Relaxed surfaces of MnCu7 (Fm-3m)

Miller indices refer to the conventional cell with roughly a = 7.3 Å. A slab's termination, or an adsorbate's site, needn't be the most stable one. Unless it was free, the lattice is the bulk crystal's, which may come from another functional.

A (111) slab (28 Cu and 4 Mn atoms), relaxed in RPBE with the first 16 atoms held:
32
Lattice="5.2339 0 0 0 9.1095 0 0 0 20.7057" pbc="T T F"
Mn 2.617 1.555 5.755
Mn 0 6.11 5.755
Cu 0 1.55 5.945
Cu 1.308 3.834 5.941
Cu 3.926 3.834 5.941
Cu 2.617 6.105 5.945
Cu 1.309 8.388 5.941
Cu 3.925 8.388 5.941
Cu 0 0.044 8.032
Cu 2.617 0.044 8.032
Cu 1.308 2.321 8.032
Cu 3.925 2.321 8.032
Cu 0 4.599 8.032
Cu 2.617 4.599 8.032
Cu 1.308 6.876 8.032
Cu 3.925 6.876 8.032
Cu 1.304 0.807 10.137
Cu 3.93 0.807 10.137
Cu 2.617 3.097 10.132
Cu 1.313 5.362 10.137
Cu 3.921 5.362 10.137
Cu 0 7.652 10.132
Mn 0 3.089 10.186
Mn 2.617 7.643 10.186
Cu 2.617 1.577 12.21
Cu 0 6.132 12.21
Cu 0 1.573 12.279
Cu 1.312 3.853 12.28
Cu 3.922 3.853 12.28
Cu 2.617 6.128 12.279
Cu 1.305 8.408 12.28
Cu 3.929 8.408 12.28

A (111) slab with H added as an adsorbate (28 Cu, 1 H and 4 Mn atoms), relaxed in RPBE with the first 16 atoms held:
33
Lattice="5.2339 0 0 0 9.1095 0 0 0 20.7057" pbc="T T F"
Mn 2.617 1.555 5.755
Mn 0 6.11 5.755
Cu 0 1.55 5.945
Cu 1.308 3.834 5.941
Cu 3.926 3.834 5.941
Cu 2.617 6.105 5.945
Cu 1.309 8.388 5.941
Cu 3.925 8.388 5.941
Cu 0 0.044 8.032
Cu 2.617 0.044 8.032
Cu 1.308 2.321 8.032
Cu 3.925 2.321 8.032
Cu 0 4.599 8.032
Cu 2.617 4.599 8.032
Cu 1.308 6.876 8.032
Cu 3.925 6.876 8.032
Cu 1.304 0.811 10.125
Cu 3.93 0.811 10.125
Cu 2.617 3.112 10.129
Cu 1.314 5.37 10.132
Cu 3.92 5.37 10.132
Cu 0 7.656 10.12
Mn 0 3.078 10.21
Mn 2.617 7.66 10.228
Cu 2.617 1.615 12.177
Cu 0 6.122 12.196
Cu 0 1.566 12.336
Cu 1.311 3.864 12.286
Cu 3.923 3.864 12.286
Cu 2.617 6.141 12.284
Cu 1.294 8.43 12.33
Cu 3.94 8.43 12.33
H 0 0.063 13.276

A (111) slab with H added as an adsorbate (28 Cu, 1 H and 4 Mn atoms), relaxed in RPBE with the first 16 atoms held:
33
Lattice="5.2339 0 0 0 9.1095 0 0 0 20.7057" pbc="T T F"
Cu 0 1.584 5.911
Cu 1.308 3.858 5.909
Cu 3.926 3.858 5.909
Cu 2.617 6.139 5.911
Cu 1.309 8.412 5.909
Cu 3.925 8.412 5.909
Cu 2.617 1.583 5.955
Cu 0 6.137 5.955
Cu 1.308 0.818 8.032
Cu 3.925 0.818 8.032
Mn 0 3.095 8.032
Cu 2.617 3.095 8.032
Cu 1.308 5.373 8.032
Cu 3.925 5.373 8.032
Cu 0 7.65 8.032
Mn 2.617 7.65 8.032
Cu 0 0.048 10.115
Cu 2.624 4.605 10.113
Cu 2.613 0.07 10.157
Cu 1.327 2.318 10.158
Cu 3.933 2.297 10.196
Cu 0.007 4.623 10.155
Cu 1.295 6.902 10.193
Cu 3.942 6.867 10.153
Cu 3.93 3.835 12.231
Cu 1.321 3.859 12.219
Cu 2.614 6.104 12.235
Cu 3.902 8.371 12.205
Cu 5.226 1.552 12.288
Cu 1.298 8.397 12.295
Mn 2.612 1.569 12.442
Mn 5.23 6.111 12.432
H 1.158 0.731 13.292
